Relaxed structures from a DFT study of the Al adatom on Al/Cu-terminated θ-CuAl2(101)

They can include metastable forms and reference structures, such as a clean host or a free molecule. Learned potentials proposed many of the starting structures, and made any amorphous part.

The clean face (11 Al and 5 Cu atoms), relaxed in r2SCAN with the first 9 atoms held:
16
Lattice="4.8753 0 0 1.1811 4.7301 0 0 0 24" pbc="T T F"
Al 2.002 2.777 6.5
Cu 0.741 0.579 6.84
Al 4.36 4.618 7.18
Al 4.36 2.193 8.374
Cu 1.923 1.502 8.714
Al 1.842 4.034 9.055
Al 4.365 4.622 10.248
Cu 3.104 2.424 10.588
Al 0.666 1.733 10.929
Al 1.893 4.018 12.192
Al 3.175 1.077 12.637
Cu 4.303 3.363 12.638
Al 0.741 1.706 13.769
Cu 3.235 4.695 14.669
Al 5.628 4.231 14.833
Al 3.133 2.297 15.036

A slab (66 Al and 30 Cu atoms), relaxed in r2SCAN with the first 54 atoms held:
96
Lattice="7.3883 -9.4601 0 7.2375 9.4601 0 0 0 24" pbc="T T F"
Al 9.391 -6.684 6.5
Al 5.697 -1.953 6.5
Al 10.572 -1.953 6.5
Al 6.878 2.777 6.5
Al 11.753 2.777 6.5
Al 8.059 7.507 6.5
Cu 4.436 -4.151 6.84
Cu 9.311 -4.151 6.84
Cu 0.741 0.579 6.84
Cu 5.617 0.579 6.84
Cu 10.492 0.579 6.84
Cu 6.798 5.309 6.84
Al 6.873 -4.842 7.18
Al 3.179 -0.112 7.18
Al 8.054 -0.112 7.18
Al 12.93 -0.112 7.18
Al 4.36 4.618 7.18
Al 9.235 4.618 7.18
Al 6.873 -7.267 8.374
Al 3.179 -2.537 8.374
Al 8.054 -2.537 8.374
Al 4.36 2.193 8.374
Al 9.235 2.193 8.374
Al 5.541 6.923 8.374
Cu 5.617 -3.229 8.714
Cu 10.492 -3.229 8.714
Cu 1.923 1.502 8.714
Cu 6.798 1.502 8.714
Cu 11.673 1.502 8.714
Cu 7.979 6.232 8.714
Al 4.355 -5.426 9.055
Al 9.231 -5.426 9.055
Al 0.661 -0.696 9.055
Al 5.537 -0.696 9.055
Al 10.412 -0.696 9.055
Al 6.718 4.034 9.055
Al 6.878 -4.839 10.248
Al 3.184 -0.109 10.248
Al 8.059 -0.109 10.248
Al 12.934 -0.109 10.248
Al 4.365 4.622 10.248
Al 9.24 4.622 10.248
Cu 5.617 -7.036 10.588
Cu 1.923 -2.306 10.588
Cu 6.798 -2.306 10.588
Cu 11.673 -2.306 10.588
Cu 3.104 2.424 10.588
Cu 7.979 2.424 10.588
Al 8.054 -7.727 10.929
Al 4.36 -2.997 10.929
Al 9.236 -2.997 10.929
Al 5.541 1.733 10.929
Al 10.417 1.733 10.929
Al 6.722 6.463 10.929
Al 4.41 -5.441 12.189
Al 9.286 -5.441 12.189
Al 0.716 -0.711 12.189
Al 5.592 -0.711 12.189
Al 10.467 -0.711 12.189
Al 6.773 4.019 12.189
Cu 6.82 -6.092 12.631
Al 6.874 -3.652 12.631
Al 11.749 -3.652 12.631
Cu 3.126 -1.362 12.631
Cu 8.002 -1.362 12.631
Cu 12.877 -1.362 12.631
Al 3.18 1.078 12.631
Al 8.055 1.078 12.631
Al 12.93 1.078 12.631
Cu 4.307 3.368 12.631
Cu 9.183 3.368 12.631
Al 9.236 5.808 12.631
Al 8.133 -7.753 13.755
Al 4.439 -3.023 13.755
Al 9.315 -3.023 13.755
Al 5.62 1.708 13.755
Al 10.496 1.708 13.755
Al 6.802 6.438 13.755
Cu 5.753 -4.757 14.669
Cu 10.628 -4.757 14.669
Cu 2.058 -0.027 14.669
Cu 6.934 -0.027 14.669
Cu 11.809 -0.027 14.669
Cu 8.115 4.703 14.669
Al 8.144 -5.228 14.828
Al 4.45 -0.498 14.828
Al 9.325 -0.498 14.828
Al 14.201 -0.498 14.828
Al 5.631 4.232 14.828
Al 10.507 4.232 14.828
Al 5.649 -7.155 15.027
Al 1.954 -2.426 15.027
Al 6.83 -2.425 15.027
Al 11.705 -2.425 15.027
Al 3.135 2.305 15.027
Al 8.011 2.305 15.027

A slab (67 Al and 30 Cu atoms), relaxed in r2SCAN with the first 54 atoms held:
97
Lattice="7.3883 -9.4601 0 7.2375 9.4601 0 0 0 24" pbc="T T F"
Al 9.391 -6.684 6.5
Al 5.697 -1.953 6.5
Al 10.572 -1.953 6.5
Al 6.878 2.777 6.5
Al 11.753 2.777 6.5
Al 8.059 7.507 6.5
Cu 4.436 -4.151 6.84
Cu 9.311 -4.151 6.84
Cu 0.741 0.579 6.84
Cu 5.617 0.579 6.84
Cu 10.492 0.579 6.84
Cu 6.798 5.309 6.84
Al 6.873 -4.842 7.18
Al 3.179 -0.112 7.18
Al 8.054 -0.112 7.18
Al 12.93 -0.112 7.18
Al 4.36 4.618 7.18
Al 9.235 4.618 7.18
Al 6.873 -7.267 8.374
Al 3.179 -2.537 8.374
Al 8.054 -2.537 8.374
Al 4.36 2.193 8.374
Al 9.235 2.193 8.374
Al 5.541 6.923 8.374
Cu 5.617 -3.229 8.714
Cu 10.492 -3.229 8.714
Cu 1.923 1.502 8.714
Cu 6.798 1.502 8.714
Cu 11.673 1.502 8.714
Cu 7.979 6.232 8.714
Al 4.355 -5.426 9.055
Al 9.231 -5.426 9.055
Al 0.661 -0.696 9.055
Al 5.537 -0.696 9.055
Al 10.412 -0.696 9.055
Al 6.718 4.034 9.055
Al 6.878 -4.839 10.248
Al 3.184 -0.109 10.248
Al 8.059 -0.109 10.248
Al 12.934 -0.109 10.248
Al 4.365 4.622 10.248
Al 9.24 4.622 10.248
Cu 5.617 -7.036 10.588
Cu 1.923 -2.306 10.588
Cu 6.798 -2.306 10.588
Cu 11.673 -2.306 10.588
Cu 3.104 2.424 10.588
Cu 7.979 2.424 10.588
Al 8.054 -7.727 10.929
Al 4.36 -2.997 10.929
Al 9.236 -2.997 10.929
Al 5.541 1.733 10.929
Al 10.417 1.733 10.929
Al 6.722 6.463 10.929
Al 4.405 -5.439 12.181
Al 9.301 -5.432 12.196
Al 0.702 -0.742 12.18
Al 5.601 -0.717 12.191
Al 10.476 -0.715 12.195
Al 6.787 4.02 12.194
Cu 6.82 -6.091 12.613
Al 6.878 -3.654 12.623
Al 11.747 -3.646 12.626
Cu 3.111 -1.368 12.648
Cu 8.015 -1.367 12.626
Cu 12.88 -1.372 12.623
Al 3.288 1.054 12.647
Al 8.098 1.075 12.639
Al 12.924 1.08 12.632
Cu 4.339 3.367 12.62
Cu 9.195 3.362 12.632
Al 9.217 5.804 12.628
Al 8.211 -7.789 13.589
Al 4.436 -3.037 13.737
Al 9.289 -3.035 13.78
Al 5.664 1.706 13.786
Al 10.533 1.737 13.803
Al 6.801 6.448 13.784
Cu 5.747 -4.787 14.61
Cu 10.63 -4.757 14.623
Cu 11.844 -0.032 14.637
Cu 6.974 -0.051 14.67
Cu 8.102 4.688 14.662
Al 4.498 -0.533 14.821
Al 9.365 -0.494 14.824
Cu 2.098 0.003 14.803
Al 5.628 4.22 14.843
Al 10.5 4.249 14.841
Al 8.137 -5.321 14.866
Al 14.236 -0.49 14.863
Al 6.807 -2.457 15.035
Al 1.977 -2.437 15.013
Al 11.678 -2.42 15.012
Al 8.061 2.287 15.042
Al 5.814 -7.185 15.075
Al 3.228 2.318 15.059
Al 8.243 -7.805 16.297

A slab (67 Al and 30 Cu atoms), relaxed in r2SCAN with the first 54 atoms held:
97
Lattice="7.3883 -9.4601 0 7.2375 9.4601 0 0 0 24" pbc="T T F"
Al 9.391 -6.684 6.5
Al 5.697 -1.953 6.5
Al 10.572 -1.953 6.5
Al 6.878 2.777 6.5
Al 11.753 2.777 6.5
Al 8.059 7.507 6.5
Cu 4.436 -4.151 6.84
Cu 9.311 -4.151 6.84
Cu 0.741 0.579 6.84
Cu 5.617 0.579 6.84
Cu 10.492 0.579 6.84
Cu 6.798 5.309 6.84
Al 6.873 -4.842 7.18
Al 3.179 -0.112 7.18
Al 8.054 -0.112 7.18
Al 12.93 -0.112 7.18
Al 4.36 4.618 7.18
Al 9.235 4.618 7.18
Al 6.873 -7.267 8.374
Al 3.179 -2.537 8.374
Al 8.054 -2.537 8.374
Al 4.36 2.193 8.374
Al 9.235 2.193 8.374
Al 5.541 6.923 8.374
Cu 5.617 -3.229 8.714
Cu 10.492 -3.229 8.714
Cu 1.923 1.502 8.714
Cu 6.798 1.502 8.714
Cu 11.673 1.502 8.714
Cu 7.979 6.232 8.714
Al 4.355 -5.426 9.055
Al 9.231 -5.426 9.055
Al 0.661 -0.696 9.055
Al 5.537 -0.696 9.055
Al 10.412 -0.696 9.055
Al 6.718 4.034 9.055
Al 6.878 -4.839 10.248
Al 3.184 -0.109 10.248
Al 8.059 -0.109 10.248
Al 12.934 -0.109 10.248
Al 4.365 4.622 10.248
Al 9.24 4.622 10.248
Cu 5.617 -7.036 10.588
Cu 1.923 -2.306 10.588
Cu 6.798 -2.306 10.588
Cu 11.673 -2.306 10.588
Cu 3.104 2.424 10.588
Cu 7.979 2.424 10.588
Al 8.054 -7.727 10.929
Al 4.36 -2.997 10.929
Al 9.236 -2.997 10.929
Al 5.541 1.733 10.929
Al 10.417 1.733 10.929
Al 6.722 6.463 10.929
Al 9.272 -5.472 12.179
Al 4.42 -5.445 12.195
Al 0.731 -0.71 12.194
Al 5.587 -0.709 12.181
Al 10.482 -0.702 12.196
Al 6.783 4.013 12.191
Cu 6.824 -6.102 12.623
Al 6.868 -3.65 12.633
Cu 3.139 -1.368 12.632
Cu 8.001 -1.361 12.613
Cu 12.908 -1.363 12.62
Al 3.161 1.074 12.628
Al 8.059 1.076 12.623
Al 12.928 1.084 12.626
Cu 4.293 3.363 12.648
Cu 9.196 3.363 12.626
Al 4.47 5.784 12.647
Al 9.28 5.805 12.639
Al 9.393 -3.059 13.588
Al 5.617 1.693 13.737
Al 8.133 -7.742 13.785
Al 4.477 -2.993 13.803
Al 10.47 1.695 13.78
Al 6.846 6.436 13.787
Cu 5.788 -4.762 14.637
Cu 6.928 -0.057 14.61
Cu 11.811 -0.026 14.623
Cu 2.046 -0.042 14.662
Cu 8.156 4.679 14.67
Cu 10.668 -4.726 14.803
Al 4.444 -0.481 14.841
Al 14.197 -0.511 14.843
Al 5.68 4.197 14.821
Al 10.547 4.237 14.824
Al 8.181 -5.219 14.863
Al 9.318 -0.59 14.866
Al 5.622 -7.149 15.012
Al 2.006 -2.443 15.042
Al 3.157 2.293 15.013
Al 7.988 2.273 15.035
Al 6.996 -2.455 15.075
Al 11.799 -2.412 15.059
Al 9.426 -3.074 16.297

A slab (67 Al and 30 Cu atoms), relaxed in r2SCAN with the first 54 atoms held:
97
Lattice="7.3883 -9.4601 0 7.2375 9.4601 0 0 0 24" pbc="T T F"
Al 9.391 -6.684 6.5
Al 5.697 -1.953 6.5
Al 10.572 -1.953 6.5
Al 6.878 2.777 6.5
Al 11.753 2.777 6.5
Al 8.059 7.507 6.5
Cu 4.436 -4.151 6.84
Cu 9.311 -4.151 6.84
Cu 0.741 0.579 6.84
Cu 5.617 0.579 6.84
Cu 10.492 0.579 6.84
Cu 6.798 5.309 6.84
Al 6.873 -4.842 7.18
Al 3.179 -0.112 7.18
Al 8.054 -0.112 7.18
Al 12.93 -0.112 7.18
Al 4.36 4.618 7.18
Al 9.235 4.618 7.18
Al 6.873 -7.267 8.374
Al 3.179 -2.537 8.374
Al 8.054 -2.537 8.374
Al 4.36 2.193 8.374
Al 9.235 2.193 8.374
Al 5.541 6.923 8.374
Cu 5.617 -3.229 8.714
Cu 10.492 -3.229 8.714
Cu 1.923 1.502 8.714
Cu 6.798 1.502 8.714
Cu 11.673 1.502 8.714
Cu 7.979 6.232 8.714
Al 4.355 -5.426 9.055
Al 9.231 -5.426 9.055
Al 0.661 -0.696 9.055
Al 5.537 -0.696 9.055
Al 10.412 -0.696 9.055
Al 6.718 4.034 9.055
Al 6.878 -4.839 10.248
Al 3.184 -0.109 10.248
Al 8.059 -0.109 10.248
Al 12.934 -0.109 10.248
Al 4.365 4.622 10.248
Al 9.24 4.622 10.248
Cu 5.617 -7.036 10.588
Cu 1.923 -2.306 10.588
Cu 6.798 -2.306 10.588
Cu 11.673 -2.306 10.588
Cu 3.104 2.424 10.588
Cu 7.979 2.424 10.588
Al 8.054 -7.727 10.929
Al 4.36 -2.997 10.929
Al 9.236 -2.997 10.929
Al 5.541 1.733 10.929
Al 10.417 1.733 10.929
Al 6.722 6.463 10.929
Al 4.425 -5.441 12.194
Al 9.281 -5.439 12.181
Al 0.726 -0.715 12.195
Al 5.577 -0.742 12.18
Al 10.476 -0.717 12.191
Al 6.788 4.027 12.197
Cu 6.834 -6.098 12.632
Al 6.856 -3.656 12.628
Al 11.754 -3.654 12.623
Cu 3.13 -1.372 12.623
Cu 7.987 -1.367 12.647
Cu 12.89 -1.367 12.626
Al 3.173 1.08 12.632
Al 8.162 1.054 12.647
Al 12.973 1.075 12.639
Cu 4.307 3.369 12.614
Cu 9.214 3.367 12.62
Al 9.234 5.814 12.626
Al 5.698 1.671 13.589
Al 9.312 -3.036 13.737
Al 8.171 -7.723 13.804
Al 4.439 -3.012 13.784
Al 10.538 1.705 13.786
Al 6.776 6.425 13.781
Cu 10.623 -4.786 14.61
Cu 2.093 -0.032 14.637
Cu 8.118 4.704 14.623
Cu 5.741 -4.772 14.662
Cu 11.849 -0.051 14.671
Al 8.139 -5.21 14.842
Al 9.373 -0.533 14.821
Al 14.24 -0.494 14.824
Cu 6.972 0.004 14.805
Al 10.504 4.22 14.842
Al 4.485 -0.49 14.863
Al 5.624 4.139 14.867
Al 5.698 -7.172 15.041
Al 11.684 -2.457 15.035
Al 1.929 -2.419 15.012
Al 6.853 -2.437 15.012
Al 3.3 2.276 15.075
Al 8.1 2.319 15.059
Al 5.727 1.656 16.298

A slab (67 Al and 30 Cu atoms), relaxed in r2SCAN with the first 54 atoms held:
97
Lattice="7.3883 -9.4601 0 7.2375 9.4601 0 0 0 24" pbc="T T F"
Al 9.391 -6.684 6.5
Al 5.697 -1.953 6.5
Al 10.572 -1.953 6.5
Al 6.878 2.777 6.5
Al 11.753 2.777 6.5
Al 8.059 7.507 6.5
Cu 4.436 -4.151 6.84
Cu 9.311 -4.151 6.84
Cu 0.741 0.579 6.84
Cu 5.617 0.579 6.84
Cu 10.492 0.579 6.84
Cu 6.798 5.309 6.84
Al 6.873 -4.842 7.18
Al 3.179 -0.112 7.18
Al 8.054 -0.112 7.18
Al 12.93 -0.112 7.18
Al 4.36 4.618 7.18
Al 9.235 4.618 7.18
Al 6.873 -7.267 8.374
Al 3.179 -2.537 8.374
Al 8.054 -2.537 8.374
Al 4.36 2.193 8.374
Al 9.235 2.193 8.374
Al 5.541 6.923 8.374
Cu 5.617 -3.229 8.714
Cu 10.492 -3.229 8.714
Cu 1.923 1.502 8.714
Cu 6.798 1.502 8.714
Cu 11.673 1.502 8.714
Cu 7.979 6.232 8.714
Al 4.355 -5.426 9.055
Al 9.231 -5.426 9.055
Al 0.661 -0.696 9.055
Al 5.537 -0.696 9.055
Al 10.412 -0.696 9.055
Al 6.718 4.034 9.055
Al 6.878 -4.839 10.248
Al 3.184 -0.109 10.248
Al 8.059 -0.109 10.248
Al 12.934 -0.109 10.248
Al 4.365 4.622 10.248
Al 9.24 4.622 10.248
Cu 5.617 -7.036 10.588
Cu 1.923 -2.306 10.588
Cu 6.798 -2.306 10.588
Cu 11.673 -2.306 10.588
Cu 3.104 2.424 10.588
Cu 7.979 2.424 10.588
Al 8.054 -7.727 10.929
Al 4.36 -2.997 10.929
Al 9.236 -2.997 10.929
Al 5.541 1.733 10.929
Al 10.417 1.733 10.929
Al 6.722 6.463 10.929
Al 0.647 -0.719 12.067
Al 9.325 -5.457 12.196
Al 4.4 -5.445 12.176
Al 5.61 -0.691 12.194
Al 10.411 -0.705 12.172
Al 6.797 4.042 12.209
Cu 3.192 -1.358 12.524
Cu 4.421 3.348 12.537
Cu 6.797 -6.1 12.6
Al 6.927 -3.667 12.634
Al 11.765 -3.68 12.643
Cu 8.018 -1.389 12.639
Cu 12.828 -1.365 12.622
Al 7.861 1.107 12.63
Al 12.761 1.084 12.632
Cu 9.17 3.355 12.62
Al 9.302 5.819 12.639
Al 3.217 1.143 12.708
Al 8.032 -7.82 13.662
Al 4.489 -3.015 13.758
Al 10.37 1.694 13.832
Al 6.913 6.564 13.752
Al 9.371 -3.131 13.862
Cu 1.819 -0.292 14.255
Al 5.111 1.99 14.503
Cu 10.648 -5.162 14.597
Cu 11.63 -0.113 14.631
Cu 6.702 0.097 14.585
Cu 8.186 4.746 14.61
Cu 5.816 -4.749 14.665
Al 8.149 -5.385 14.84
Al 4.254 -0.547 14.834
Al 9.131 -0.53 14.823
Al 10.568 4.212 14.826
Al 14.008 -0.431 14.949
Al 5.732 4.489 14.894
Al 11.787 -2.514 15.04
Al 6.915 -2.358 14.997
Al 12.815 2.3 15.012
Al 7.835 2.378 14.988
Al 2.178 -2.59 15.241
Al 2.587 1.89 15.492
Al 1.619 -0.37 16.739

A slab (67 Al and 30 Cu atoms), relaxed in r2SCAN with the first 54 atoms held:
97
Lattice="7.3883 -9.4601 0 7.2375 9.4601 0 0 0 24" pbc="T T F"
Al 9.391 -6.684 6.5
Al 5.697 -1.953 6.5
Al 10.572 -1.953 6.5
Al 6.878 2.777 6.5
Al 11.753 2.777 6.5
Al 8.059 7.507 6.5
Cu 4.436 -4.151 6.84
Cu 9.311 -4.151 6.84
Cu 0.741 0.579 6.84
Cu 5.617 0.579 6.84
Cu 10.492 0.579 6.84
Cu 6.798 5.309 6.84
Al 6.873 -4.842 7.18
Al 3.179 -0.112 7.18
Al 8.054 -0.112 7.18
Al 12.93 -0.112 7.18
Al 4.36 4.618 7.18
Al 9.235 4.618 7.18
Al 6.873 -7.267 8.374
Al 3.179 -2.537 8.374
Al 8.054 -2.537 8.374
Al 4.36 2.193 8.374
Al 9.235 2.193 8.374
Al 5.541 6.923 8.374
Cu 5.617 -3.229 8.714
Cu 10.492 -3.229 8.714
Cu 1.923 1.502 8.714
Cu 6.798 1.502 8.714
Cu 11.673 1.502 8.714
Cu 7.979 6.232 8.714
Al 4.355 -5.426 9.055
Al 9.231 -5.426 9.055
Al 0.661 -0.696 9.055
Al 5.537 -0.696 9.055
Al 10.412 -0.696 9.055
Al 6.718 4.034 9.055
Al 6.878 -4.839 10.248
Al 3.184 -0.109 10.248
Al 8.059 -0.109 10.248
Al 12.934 -0.109 10.248
Al 4.365 4.622 10.248
Al 9.24 4.622 10.248
Cu 5.617 -7.036 10.588
Cu 1.923 -2.306 10.588
Cu 6.798 -2.306 10.588
Cu 11.673 -2.306 10.588
Cu 3.104 2.424 10.588
Cu 7.979 2.424 10.588
Al 8.054 -7.727 10.929
Al 4.36 -2.997 10.929
Al 9.236 -2.997 10.929
Al 5.541 1.733 10.929
Al 10.417 1.733 10.929
Al 6.722 6.463 10.929
Al 4.398 -5.444 12.173
Al 9.277 -5.446 12.175
Al 0.729 -0.712 12.193
Al 5.585 -0.715 12.187
Al 10.473 -0.718 12.18
Al 6.786 4.023 12.215
Cu 6.806 -6.097 12.611
Al 6.824 -3.652 12.623
Al 11.755 -3.641 12.648
Cu 3.127 -1.366 12.633
Cu 7.991 -1.365 12.612
Cu 12.905 -1.359 12.594
Al 8.061 1.071 12.626
Al 12.946 1.069 12.636
Cu 9.204 3.35 12.625
Cu 4.337 3.358 12.607
Al 9.193 5.812 12.627
Al 3.19 1.091 12.651
Al 9.3 -3.026 13.713
Al 8.155 -7.714 13.779
Al 4.408 -3.04 13.776
Al 5.635 1.7 13.768
Al 10.516 1.653 13.765
Al 6.744 6.45 13.823
Cu 10.519 -4.869 14.483
Cu 11.798 -0.167 14.64
Cu 5.709 -4.794 14.661
Cu 2.071 -0.017 14.655
Cu 6.946 -0.044 14.665
Cu 8.119 4.709 14.651
Al 8.084 -5.2 14.807
Al 4.463 -0.518 14.83
Al 9.321 -0.549 14.831
Al 14.217 -0.459 14.816
Al 10.491 4.177 14.828
Al 5.654 4.196 14.856
Al 5.652 -7.211 15.034
Al 1.927 -2.408 15.016
Al 6.824 -2.449 15.017
Al 8.072 2.292 15.016
Al 11.591 -2.601 15.208
Al 3.212 2.23 15.183
Al 3.866 4.389 16.91

A slab (67 Al and 30 Cu atoms), relaxed in r2SCAN with the first 54 atoms held:
97
Lattice="7.3883 -9.4601 0 7.2375 9.4601 0 0 0 24" pbc="T T F"
Al 9.391 -6.684 6.5
Al 5.697 -1.953 6.5
Al 10.572 -1.953 6.5
Al 6.878 2.777 6.5
Al 11.753 2.777 6.5
Al 8.059 7.507 6.5
Cu 4.436 -4.151 6.84
Cu 9.311 -4.151 6.84
Cu 0.741 0.579 6.84
Cu 5.617 0.579 6.84
Cu 10.492 0.579 6.84
Cu 6.798 5.309 6.84
Al 6.873 -4.842 7.18
Al 3.179 -0.112 7.18
Al 8.054 -0.112 7.18
Al 12.93 -0.112 7.18
Al 4.36 4.618 7.18
Al 9.235 4.618 7.18
Al 6.873 -7.267 8.374
Al 3.179 -2.537 8.374
Al 8.054 -2.537 8.374
Al 4.36 2.193 8.374
Al 9.235 2.193 8.374
Al 5.541 6.923 8.374
Cu 5.617 -3.229 8.714
Cu 10.492 -3.229 8.714
Cu 1.923 1.502 8.714
Cu 6.798 1.502 8.714
Cu 11.673 1.502 8.714
Cu 7.979 6.232 8.714
Al 4.355 -5.426 9.055
Al 9.231 -5.426 9.055
Al 0.661 -0.696 9.055
Al 5.537 -0.696 9.055
Al 10.412 -0.696 9.055
Al 6.718 4.034 9.055
Al 6.878 -4.839 10.248
Al 3.184 -0.109 10.248
Al 8.059 -0.109 10.248
Al 12.934 -0.109 10.248
Al 4.365 4.622 10.248
Al 9.24 4.622 10.248
Cu 5.617 -7.036 10.588
Cu 1.923 -2.306 10.588
Cu 6.798 -2.306 10.588
Cu 11.673 -2.306 10.588
Cu 3.104 2.424 10.588
Cu 7.979 2.424 10.588
Al 8.054 -7.727 10.929
Al 4.36 -2.997 10.929
Al 9.236 -2.997 10.929
Al 5.541 1.733 10.929
Al 10.417 1.733 10.929
Al 6.722 6.463 10.929
Al 4.396 -5.472 12.178
Al 9.295 -5.446 12.191
Al 0.711 -0.709 12.181
Al 5.606 -0.703 12.197
Al 10.48 -0.71 12.194
Al 6.782 4.015 12.196
Cu 6.805 -6.097 12.648
Al 6.981 -3.676 12.648
Al 11.79 -3.655 12.639
Cu 3.125 -1.361 12.614
Cu 8.032 -1.363 12.621
Cu 12.888 -1.368 12.633
Al 3.183 1.076 12.623
Al 8.053 1.084 12.626
Al 12.911 1.074 12.628
Cu 4.32 3.363 12.627
Cu 9.186 3.359 12.623
Al 9.229 5.81 12.632
Al 4.517 -3.06 13.588
Al 8.13 -7.766 13.736
Al 9.357 -3.025 13.787
Al 5.594 1.695 13.78
Al 10.494 1.718 13.784
Al 6.838 6.466 13.803
Cu 2.051 -0.057 14.61
Cu 6.935 -0.026 14.622
Cu 8.149 4.699 14.637
Cu 10.668 -4.78 14.672
Cu 11.795 -0.042 14.662
Al 8.191 -5.264 14.821
Cu 5.792 -4.725 14.807
Al 9.321 -0.51 14.842
Al 14.194 -0.481 14.84
Al 5.67 4.237 14.824
Al 4.441 -0.591 14.866
Al 10.541 4.24 14.863
Al 5.67 -7.166 15.012
Al 11.753 -2.442 15.042
Al 3.113 2.273 15.035
Al 7.983 2.312 15.012
Al 2.12 -2.455 15.074
Al 6.919 -2.411 15.059
Al 4.549 -3.072 16.299

A slab (67 Al and 30 Cu atoms), relaxed in r2SCAN with the first 54 atoms held:
97
Lattice="7.3883 -9.4601 0 7.2375 9.4601 0 0 0 24" pbc="T T F"
Al 9.391 -6.684 6.5
Al 5.697 -1.953 6.5
Al 10.572 -1.953 6.5
Al 6.878 2.777 6.5
Al 11.753 2.777 6.5
Al 8.059 7.507 6.5
Cu 4.436 -4.151 6.84
Cu 9.311 -4.151 6.84
Cu 0.741 0.579 6.84
Cu 5.617 0.579 6.84
Cu 10.492 0.579 6.84
Cu 6.798 5.309 6.84
Al 6.873 -4.842 7.18
Al 3.179 -0.112 7.18
Al 8.054 -0.112 7.18
Al 12.93 -0.112 7.18
Al 4.36 4.618 7.18
Al 9.235 4.618 7.18
Al 6.873 -7.267 8.374
Al 3.179 -2.537 8.374
Al 8.054 -2.537 8.374
Al 4.36 2.193 8.374
Al 9.235 2.193 8.374
Al 5.541 6.923 8.374
Cu 5.617 -3.229 8.714
Cu 10.492 -3.229 8.714
Cu 1.923 1.502 8.714
Cu 6.798 1.502 8.714
Cu 11.673 1.502 8.714
Cu 7.979 6.232 8.714
Al 4.355 -5.426 9.055
Al 9.231 -5.426 9.055
Al 0.661 -0.696 9.055
Al 5.537 -0.696 9.055
Al 10.412 -0.696 9.055
Al 6.718 4.034 9.055
Al 6.878 -4.839 10.248
Al 3.184 -0.109 10.248
Al 8.059 -0.109 10.248
Al 12.934 -0.109 10.248
Al 4.365 4.622 10.248
Al 9.24 4.622 10.248
Cu 5.617 -7.036 10.588
Cu 1.923 -2.306 10.588
Cu 6.798 -2.306 10.588
Cu 11.673 -2.306 10.588
Cu 3.104 2.424 10.588
Cu 7.979 2.424 10.588
Al 8.054 -7.727 10.929
Al 4.36 -2.997 10.929
Al 9.236 -2.997 10.929
Al 5.541 1.733 10.929
Al 10.417 1.733 10.929
Al 6.722 6.463 10.929
Al 4.404 -5.444 12.186
Al 9.292 -5.448 12.18
Al 0.708 -0.716 12.175
Al 5.605 -0.707 12.215
Al 10.455 -0.714 12.173
Al 6.786 4.019 12.193
Cu 6.81 -6.095 12.612
Al 6.881 -3.66 12.626
Al 11.765 -3.661 12.636
Cu 3.155 -1.372 12.608
Cu 8.023 -1.38 12.626
Cu 12.863 -1.367 12.611
Al 3.186 1.089 12.648
Al 8.014 1.081 12.627
Al 12.881 1.078 12.623
Cu 4.336 3.371 12.593
Cu 9.183 3.364 12.633
Al 9.246 5.82 12.65
Al 8.12 -7.756 13.713
Al 9.335 -3.077 13.764
Al 4.455 -3.031 13.767
Al 5.565 1.719 13.822
Al 10.466 1.69 13.774
Al 6.824 6.475 13.78
Cu 1.951 -0.138 14.486
Cu 10.617 -4.896 14.641
Cu 5.765 -4.775 14.664
Cu 11.765 -0.064 14.661
Cu 6.938 -0.022 14.652
Cu 8.128 4.713 14.657
Al 8.14 -5.279 14.831
Al 9.31 -0.552 14.827
Al 14.14 -0.47 14.807
Al 10.52 4.212 14.83
Al 5.648 4.27 14.815
Al 4.474 -0.534 14.855
Al 5.644 -7.179 15.018
Al 11.709 -2.481 15.034
Al 6.89 -2.439 15.017
Al 7.985 2.321 15.016
Al 2.033 -2.501 15.18
Al 3.023 2.131 15.208
Al 2.687 -0.341 16.911
